Relaxed structures: I4/mmm BaO2(001) on Pnma NdRhO3(100)

6 cells of BaO2(001) on 2 of NdRhO3(100), with [110] along [001]; the film is strained by −0.3% and −3.4% in the plane and +1.2% along its normal. The learned potential PET-MAD placed the film on the substrate, for up to three pairs of terminations. DFT then relaxed up to 6 Å on each side of the interface, with the rest of the substrate held and the rest of the film rigid, and the same atoms of each slab alone.

The interface (36 Ba, 32 Nd, 168 O and 32 Rh atoms), relaxed in r2SCAN+rVV10:
268
Lattice="5.3421 0 0 0 15.5375 0 0 0 57.6" pbc="T T F"
O 4.452 0.139 7.211
O 4.451 3.74 7.213
O 4.452 7.907 7.211
O 4.451 11.509 7.213
Nd 0.065 5.823 7.792
Nd 0.065 13.592 7.792
O 2.324 1.937 8.034
O 2.324 9.705 8.034
Rh 2.846 0.076 8.328
Rh 2.843 3.796 8.328
Rh 2.846 7.845 8.328
Rh 2.843 11.565 8.328
O 3.183 5.822 8.366
O 3.183 13.59 8.366
Nd 5.3 1.939 8.47
Nd 5.3 9.708 8.47
O 1.024 4.241 9.403
O 1.027 7.4 9.404
O 1.024 12.009 9.403
O 1.027 15.169 9.404
O 3.646 0.324 10.141
O 3.644 3.563 10.144
O 3.646 8.093 10.141
O 3.644 11.332 10.144
Nd 2.526 5.825 10.752
Nd 2.526 13.594 10.752
O 0.54 1.94 10.871
O 0.54 9.709 10.871
Rh 0.02 0.004 11.169
Rh 0.021 3.874 11.17
Rh 0.02 7.773 11.169
Rh 0.021 11.643 11.17
O 4.812 5.824 11.361
O 4.812 13.593 11.361
Nd 2.769 1.942 11.645
Nd 2.769 9.711 11.645
O 1.685 4.293 12.374
O 1.685 7.36 12.374
O 1.685 12.062 12.374
O 1.685 15.129 12.374
O 4.356 0.408 13.002
O 4.356 3.476 13.002
O 4.356 8.177 13.002
O 4.356 11.245 13.002
Nd 0.135 5.827 13.698
Nd 0.135 13.595 13.698
O 2.085 1.942 13.95
O 2.085 9.711 13.95
Rh 2.671 0 14.144
Rh 2.671 3.884 14.144
Rh 2.671 7.769 14.144
Rh 2.671 11.653 14.144
O 3.257 5.827 14.338
O 3.257 13.595 14.338
Nd 5.208 1.942 14.59
Nd 5.208 9.711 14.59
O 0.986 4.293 15.286
O 0.986 7.36 15.286
O 0.986 12.062 15.286
O 0.986 15.129 15.286
O 3.657 0.408 15.914
O 3.657 3.476 15.914
O 3.657 8.177 15.914
O 3.657 11.245 15.914
Nd 2.537 5.827 16.609
Nd 2.537 13.595 16.609
O 0.586 1.942 16.861
O 0.586 9.711 16.861
Rh 0 0 17.055
Rh 0 3.884 17.055
Rh 0 7.769 17.055
Rh 0 11.653 17.055
O 4.756 5.827 17.25
O 4.756 13.595 17.25
Nd 2.806 1.942 17.501
Nd 2.806 9.711 17.501
O 1.685 4.293 18.197
O 1.685 7.36 18.197
O 1.685 12.062 18.197
O 1.685 15.129 18.197
O 4.356 0.408 18.825
O 4.356 3.476 18.825
O 4.356 8.177 18.825
O 4.356 11.245 18.825
Nd 0.135 5.827 19.521
Nd 0.135 13.595 19.521
O 2.085 1.942 19.773
O 2.085 9.711 19.773
Rh 2.671 0 19.967
Rh 2.671 3.884 19.967
Rh 2.671 7.769 19.967
Rh 2.671 11.653 19.967
O 3.257 5.827 20.161
O 3.257 13.595 20.161
Nd 5.208 1.942 20.413
Nd 5.208 9.711 20.413
O 0.986 4.293 21.109
O 0.986 7.36 21.109
O 0.986 12.062 21.109
O 0.986 15.129 21.109
O 3.657 0.408 21.736
O 3.657 3.476 21.736
O 3.657 8.177 21.736
O 3.657 11.245 21.736
Nd 2.537 5.827 22.432
Nd 2.537 13.595 22.432
O 0.586 1.942 22.684
O 0.586 9.711 22.684
Rh 0 0 22.878
Rh 0 3.884 22.878
Rh 0 7.769 22.878
Rh 0 11.653 22.878
O 4.756 5.827 23.072
O 4.756 13.595 23.072
Nd 2.806 1.942 23.324
Nd 2.806 9.711 23.324
O 1.685 4.293 24.02
O 1.685 7.36 24.02
O 1.685 12.062 24.02
O 1.685 15.129 24.02
O 4.359 0.407 24.643
O 4.341 3.478 24.644
O 4.341 8.175 24.644
O 4.359 11.246 24.643
Nd 0.096 5.826 25.294
Nd 0.138 13.595 25.365
O 2.089 1.934 25.591
O 2.089 9.719 25.591
Rh 2.685 0.003 25.811
Rh 2.662 3.862 25.792
Rh 2.662 7.791 25.792
Rh 2.685 11.65 25.811
O 3.226 5.826 25.955
O 3.26 13.595 26.035
Nd 5.198 1.914 26.256
Nd 5.198 9.739 26.256
O 0.94 4.253 26.825
O 0.94 7.4 26.826
O 1.004 12.053 26.928
O 1.004 15.137 26.928
O 3.659 3.482 27.54
O 3.659 8.171 27.54
O 3.709 0.456 27.579
O 3.709 11.197 27.579
Nd 2.541 5.826 28.206
Nd 2.607 13.595 28.328
O 0.67 1.994 28.508
O 0.67 9.658 28.508
Rh 0.101 3.994 28.618
Rh 0.101 7.659 28.618
Rh 0.147 0.024 28.731
Rh 0.147 11.628 28.731
O 4.782 5.826 28.86
O 4.875 13.595 28.871
Nd 2.839 1.99 29.197
Nd 2.839 9.663 29.197
O 1.721 4.195 29.709
O 1.721 7.458 29.71
O 1.854 11.866 29.799
O 1.854 15.325 29.799
O 4.499 0.467 30.488
O 4.499 11.186 30.488
Ba 0.158 13.595 31.351
O 2.995 3.053 31.551
O 2.996 8.6 31.551
O 5.305 0.776 31.71
O 5.317 5.826 31.697
O 5.305 10.877 31.71
Ba 2.695 5.826 31.86
Ba 0.273 3.314 32.308
Ba 0.273 8.338 32.308
Ba 2.686 0.465 32.416
Ba 2.686 11.188 32.416
O 3.488 13.595 32.88
O 3.013 3.081 33.025
O 3.013 8.571 33.024
O 0.261 5.826 33.151
O 2.049 13.595 33.161
O 2.825 0.676 35.043
O 0.21 3.152 35.036
O 2.854 5.826 35.03
O 0.21 8.501 35.036
O 2.825 10.977 35.043
O 0.117 13.595 35.05
Ba 2.869 3.264 35.744
Ba 2.869 8.389 35.745
Ba 2.834 13.595 35.662
Ba 0.177 5.826 35.756
Ba 0.164 0.595 35.909
Ba 0.164 11.058 35.909
O 2.85 0.647 36.525
O 0.179 3.237 36.525
O 2.85 5.826 36.525
O 0.179 8.416 36.525
O 2.85 11.005 36.525
O 0.179 13.595 36.525
O 0.18 0.648 38.478
O 2.851 3.237 38.478
O 0.18 5.827 38.478
O 2.851 8.417 38.478
O 0.18 11.006 38.478
O 2.851 13.596 38.478
Ba 2.851 0.649 39.225
Ba 0.18 3.238 39.225
Ba 2.851 5.828 39.225
Ba 0.18 8.417 39.225
Ba 2.851 11.007 39.225
Ba 0.18 13.597 39.225
O 0.179 0.647 39.971
O 2.85 3.237 39.971
O 0.179 5.826 39.971
O 2.85 8.416 39.971
O 0.179 11.005 39.971
O 2.85 13.595 39.971
O 2.851 0.648 41.924
O 0.18 3.237 41.924
O 2.851 5.827 41.924
O 0.18 8.417 41.924
O 2.851 11.006 41.924
O 0.18 13.596 41.924
Ba 0.18 0.649 42.671
Ba 2.851 3.238 42.671
Ba 0.18 5.828 42.671
Ba 2.851 8.417 42.671
Ba 0.18 11.007 42.671
Ba 2.851 13.597 42.671
O 2.85 0.647 43.417
O 0.179 3.237 43.417
O 2.85 5.826 43.417
O 0.179 8.416 43.417
O 2.85 11.005 43.417
O 0.179 13.595 43.417
O 0.18 0.648 45.37
O 2.851 3.237 45.37
O 0.18 5.827 45.37
O 2.851 8.417 45.37
O 0.18 11.006 45.37
O 2.851 13.596 45.37
Ba 2.849 0.645 46.104
Ba 0.178 3.235 46.104
Ba 2.849 5.824 46.104
Ba 0.178 8.414 46.104
Ba 2.849 11.004 46.104
Ba 0.178 13.593 46.104
O 0.177 0.649 46.85
O 2.848 3.238 46.85
O 0.177 5.828 46.85
O 2.848 8.417 46.85
O 0.177 11.007 46.85
O 2.848 13.597 46.85
O 2.847 0.64 48.782
O 0.176 3.23 48.782
O 2.847 5.819 48.782
O 0.176 8.409 48.782
O 2.847 10.998 48.782
O 0.176 13.588 48.782
Ba 0.178 0.639 49.518
Ba 2.849 3.228 49.518
Ba 0.178 5.818 49.518
Ba 2.849 8.407 49.518
Ba 0.178 10.997 49.518
Ba 2.849 13.587 49.518
O 2.848 0.638 50.276
O 0.177 3.228 50.276
O 2.848 5.817 50.276
O 0.177 8.407 50.276
O 2.848 10.996 50.276
O 0.177 13.586 50.276

The strained slab of I4/mmm BaO2(001) alone (36 Ba and 72 O atoms), relaxed in r2SCAN+rVV10:
108
Lattice="5.3421 0 0 0 15.5375 0 0 0 32" pbc="T T F"
O 0.18 0.647 6.657
O 2.851 3.236 6.657
O 0.18 5.826 6.657
O 2.851 8.416 6.657
O 0.18 11.005 6.657
O 2.851 13.595 6.657
Ba 2.851 0.647 7.427
Ba 0.18 3.236 7.427
Ba 2.851 5.826 7.427
Ba 0.18 8.416 7.427
Ba 2.851 11.005 7.427
Ba 0.18 13.595 7.427
O 0.179 0.647 8.148
O 2.851 3.237 8.148
O 0.179 5.826 8.148
O 2.851 8.416 8.148
O 0.179 11.005 8.148
O 2.851 13.595 8.148
O 2.851 0.651 10.097
O 0.18 3.24 10.097
O 2.851 5.83 10.097
O 0.18 8.419 10.097
O 2.851 11.009 10.097
O 0.18 13.599 10.097
Ba 0.181 0.65 10.836
Ba 2.852 3.24 10.836
Ba 0.181 5.83 10.836
Ba 2.852 8.419 10.836
Ba 0.181 11.009 10.836
Ba 2.852 13.598 10.836
O 2.852 0.651 11.578
O 0.181 3.241 11.578
O 2.852 5.83 11.578
O 0.181 8.42 11.578
O 2.852 11.009 11.578
O 0.181 13.599 11.578
O 0.182 0.652 13.532
O 2.853 3.241 13.532
O 0.182 5.831 13.532
O 2.853 8.421 13.532
O 0.182 11.01 13.532
O 2.853 13.6 13.532
Ba 2.854 0.653 14.278
Ba 0.183 3.242 14.278
Ba 2.854 5.832 14.278
Ba 0.183 8.421 14.278
Ba 2.854 11.011 14.278
Ba 0.183 13.601 14.278
O 0.181 0.651 15.024
O 2.852 3.241 15.024
O 0.181 5.83 15.024
O 2.852 8.42 15.024
O 0.181 11.009 15.024
O 2.852 13.599 15.024
O 2.853 0.652 16.978
O 0.182 3.241 16.978
O 2.853 5.831 16.978
O 0.182 8.421 16.978
O 2.853 11.01 16.978
O 0.182 13.6 16.978
Ba 0.183 0.653 17.724
Ba 2.854 3.242 17.724
Ba 0.183 5.832 17.724
Ba 2.854 8.421 17.724
Ba 0.183 11.011 17.724
Ba 2.854 13.601 17.724
O 2.852 0.651 18.47
O 0.181 3.241 18.47
O 2.852 5.83 18.47
O 0.181 8.42 18.47
O 2.852 11.009 18.47
O 0.181 13.599 18.47
O 0.182 0.652 20.424
O 2.853 3.241 20.424
O 0.182 5.831 20.424
O 2.853 8.421 20.424
O 0.182 11.01 20.424
O 2.853 13.6 20.424
Ba 2.852 0.649 21.157
Ba 0.18 3.239 21.157
Ba 2.852 5.828 21.157
Ba 0.18 8.418 21.157
Ba 2.852 11.007 21.157
Ba 0.18 13.597 21.157
O 0.179 0.653 21.904
O 2.85 3.242 21.904
O 0.179 5.832 21.904
O 2.85 8.421 21.904
O 0.179 11.011 21.904
O 2.85 13.601 21.904
O 2.849 0.644 23.835
O 0.178 3.234 23.835
O 2.849 5.823 23.835
O 0.178 8.413 23.835
O 2.849 11.002 23.835
O 0.178 13.592 23.835
Ba 0.18 0.642 24.572
Ba 2.851 3.232 24.572
Ba 0.18 5.822 24.572
Ba 2.851 8.411 24.572
Ba 0.18 11.001 24.572
Ba 2.851 13.591 24.572
O 2.85 0.642 25.329
O 0.179 3.232 25.329
O 2.85 5.821 25.329
O 0.179 8.411 25.329
O 2.85 11 25.329
O 0.179 13.59 25.329

The interface (36 Ba, 32 Nd, 168 O and 32 Rh atoms), relaxed in r2SCAN+rVV10:
268
Lattice="5.3421 0 0 0 15.5375 0 0 0 57.6" pbc="T T F"
O 4.397 0.103 7.185
O 0.737 3.733 7.156
O 4.397 7.872 7.185
O 0.737 11.502 7.156
Nd 5.318 5.808 7.845
Nd 5.318 13.577 7.845
O 2.444 1.857 7.938
O 2.444 9.626 7.938
O 3.002 5.692 8.305
Rh 2.789 7.741 8.332
O 3.002 13.461 8.305
Rh 2.789 15.51 8.332
Nd 5.215 1.9 8.413
Rh 2.333 3.689 8.406
Nd 5.215 9.669 8.413
Rh 2.333 11.458 8.406
O 0.981 7.432 9.378
O 0.981 15.201 9.378
O 0.996 4.467 9.617
O 0.996 12.236 9.617
O 3.762 3.406 9.961
O 3.762 11.175 9.961
O 3.641 0.295 10.129
O 3.641 8.064 10.129
O 0.562 1.937 10.843
Nd 2.575 5.853 10.791
O 0.562 9.706 10.843
Nd 2.575 13.621 10.791
Rh 0.026 0.008 11.174
Rh 0.01 3.849 11.22
Rh 0.026 7.777 11.174
Rh 0.01 11.618 11.22
O 4.814 5.814 11.391
O 4.814 13.582 11.391
Nd 2.803 1.961 11.615
Nd 2.803 9.73 11.615
O 1.685 4.293 12.382
O 1.685 7.36 12.382
O 1.685 12.062 12.382
O 1.685 15.129 12.382
O 4.356 0.408 13.01
O 4.356 3.476 13.01
O 4.356 8.177 13.01
O 4.356 11.245 13.01
Nd 0.135 5.827 13.706
Nd 0.135 13.595 13.706
O 2.085 1.942 13.958
O 2.085 9.711 13.958
Rh 2.671 0 14.152
Rh 2.671 3.884 14.152
Rh 2.671 7.769 14.152
Rh 2.671 11.653 14.152
O 3.257 5.827 14.346
O 3.257 13.595 14.346
Nd 5.208 1.942 14.598
Nd 5.208 9.711 14.598
O 0.986 4.293 15.294
O 0.986 7.36 15.294
O 0.986 12.062 15.294
O 0.986 15.129 15.294
O 3.657 0.408 15.921
O 3.657 3.476 15.921
O 3.657 8.177 15.921
O 3.657 11.245 15.921
Nd 2.537 5.827 16.617
Nd 2.537 13.595 16.617
O 0.586 1.942 16.869
O 0.586 9.711 16.869
Rh 0 0 17.063
Rh 0 3.884 17.063
Rh 0 7.769 17.063
Rh 0 11.653 17.063
O 4.756 5.827 17.258
O 4.756 13.595 17.258
Nd 2.806 1.942 17.509
Nd 2.806 9.711 17.509
O 1.685 4.293 18.205
O 1.685 7.36 18.205
O 1.685 12.062 18.205
O 1.685 15.129 18.205
O 4.356 0.408 18.833
O 4.356 3.476 18.833
O 4.356 8.177 18.833
O 4.356 11.245 18.833
Nd 0.135 5.827 19.529
Nd 0.135 13.595 19.529
O 2.085 1.942 19.781
O 2.085 9.711 19.781
Rh 2.671 0 19.975
Rh 2.671 3.884 19.975
Rh 2.671 7.769 19.975
Rh 2.671 11.653 19.975
O 3.257 5.827 20.169
O 3.257 13.595 20.169
Nd 5.208 1.942 20.421
Nd 5.208 9.711 20.421
O 0.986 4.293 21.116
O 0.986 7.36 21.116
O 0.986 12.062 21.116
O 0.986 15.129 21.116
O 3.657 0.408 21.744
O 3.657 3.476 21.744
O 3.657 8.177 21.744
O 3.657 11.245 21.744
Nd 2.537 5.827 22.44
Nd 2.537 13.595 22.44
O 0.586 1.942 22.692
O 0.586 9.711 22.692
Rh 0 0 22.886
Rh 0 3.884 22.886
Rh 0 7.769 22.886
Rh 0 11.653 22.886
O 4.756 5.827 23.08
O 4.756 13.595 23.08
Nd 2.806 1.942 23.332
Nd 2.806 9.711 23.332
O 1.685 4.293 24.028
O 1.685 7.36 24.028
O 1.685 12.062 24.028
O 1.685 15.129 24.028
O 4.312 0.374 24.633
O 4.363 3.5 24.652
O 4.363 8.146 24.675
O 4.383 11.229 24.674
Nd 0.119 13.541 25.339
Nd 0.154 5.845 25.386
O 2.088 1.955 25.565
O 2.097 9.71 25.583
Rh 2.645 -0.001 25.804
Rh 2.669 3.905 25.798
Rh 2.678 7.762 25.841
Rh 2.679 11.649 25.797
O 3.273 5.825 26.145
O 3.244 13.596 26.095
Nd 5.215 1.899 26.15
Nd 5.249 9.622 26.287
O 0.893 15.231 26.802
O 1.111 4.418 27.036
O 0.972 7.434 26.969
O 1.058 12.133 27.004
O 3.636 3.208 27.367
O 3.671 11.003 27.392
O 3.563 0.352 27.585
O 3.641 8.124 27.664
Nd 2.499 13.619 28.368
O 0.44 2.045 28.478
Rh 5.032 4.005 28.494
Nd 2.602 5.899 28.471
Rh 0.029 0.006 28.568
Rh 4.992 11.891 28.568
O 0.458 9.887 28.705
Rh 0.094 7.833 28.811
O 5.097 5.865 29.035
O 4.956 13.725 28.973
Nd 2.62 1.866 29.145
Nd 2.751 9.689 29.245
O 1.611 15.308 29.701
O 3.467 3.946 29.817
O 1.777 7.574 29.849
O 3.387 11.943 29.785
O 4.435 8.191 30.562
O 0.549 2.711 31.439
O 3.191 0.404 31.545
Ba 5.261 5.334 31.613
O 2.515 10.387 31.614
O 0.262 13.212 31.652
O 5.161 8.073 31.868
O 2.512 5.42 32.007
Ba 5.277 10.687 32.156
Ba 2.917 13.214 32.238
Ba 0.453 0.238 32.313
Ba 2.511 7.885 32.5
Ba 3.035 2.946 32.555
O 0.431 2.907 32.92
O 3.179 0.298 33.029
O 2.618 10.526 33.076
O 0.269 13.13 33.133
O 3.278 5.5 33.267
O 0.296 0.268 35.078
O 2.942 2.823 35.095
O 0.276 5.481 35.075
O 2.863 8.034 35.093
O 0.19 10.527 35.072
O 2.922 13.202 35.073
Ba 2.951 0.238 35.821
Ba 0.271 2.867 35.764
Ba 2.921 5.423 35.844
Ba 2.875 10.625 35.788
Ba 0.246 13.192 35.774
Ba 0.21 7.998 35.955
O 0.244 0.248 36.563
O 2.915 2.838 36.563
O 0.244 5.427 36.563
O 2.915 8.017 36.563
O 0.244 10.607 36.563
O 2.915 13.196 36.563
O 2.917 0.249 38.516
O 0.245 2.839 38.516
O 2.917 5.428 38.516
O 0.245 8.018 38.516
O 2.917 10.607 38.516
O 0.245 13.197 38.516
Ba 0.246 0.25 39.263
Ba 2.917 2.839 39.263
Ba 0.246 5.429 39.263
Ba 2.917 8.019 39.263
Ba 0.246 10.608 39.263
Ba 2.917 13.198 39.263
O 2.915 0.248 40.009
O 0.244 2.838 40.009
O 2.915 5.427 40.009
O 0.244 8.017 40.009
O 2.915 10.607 40.009
O 0.244 13.196 40.009
O 0.245 0.249 41.962
O 2.917 2.839 41.962
O 0.245 5.428 41.962
O 2.917 8.018 41.962
O 0.245 10.607 41.962
O 2.917 13.197 41.962
Ba 2.917 0.25 42.709
Ba 0.246 2.839 42.709
Ba 2.917 5.429 42.709
Ba 0.246 8.019 42.709
Ba 2.917 10.608 42.709
Ba 0.246 13.198 42.709
O 0.244 0.248 43.455
O 2.915 2.838 43.455
O 0.244 5.427 43.455
O 2.915 8.017 43.455
O 0.244 10.607 43.455
O 2.915 13.196 43.455
O 2.917 0.249 45.408
O 0.245 2.839 45.408
O 2.917 5.428 45.408
O 0.245 8.018 45.408
O 2.917 10.607 45.408
O 0.245 13.197 45.408
Ba 0.244 0.246 46.142
Ba 2.915 2.836 46.142
Ba 0.244 5.426 46.142
Ba 2.915 8.015 46.142
Ba 0.244 10.605 46.142
Ba 2.915 13.194 46.142
O 2.913 0.25 46.888
O 0.242 2.839 46.888
O 2.913 5.429 46.888
O 0.242 8.019 46.888
O 2.913 10.608 46.888
O 0.242 13.198 46.888
O 0.241 0.241 48.82
O 2.912 2.831 48.82
O 0.241 5.42 48.82
O 2.912 8.01 48.82
O 0.241 10.6 48.82
O 2.912 13.189 48.82
Ba 2.914 0.24 49.556
Ba 0.243 2.829 49.556
Ba 2.914 5.419 49.556
Ba 0.243 8.009 49.556
Ba 2.914 10.598 49.556
Ba 0.243 13.188 49.556
O 0.242 0.239 50.314
O 2.913 2.829 50.314
O 0.242 5.418 50.314
O 2.913 8.008 50.314
O 0.242 10.598 50.314
O 2.913 13.187 50.314
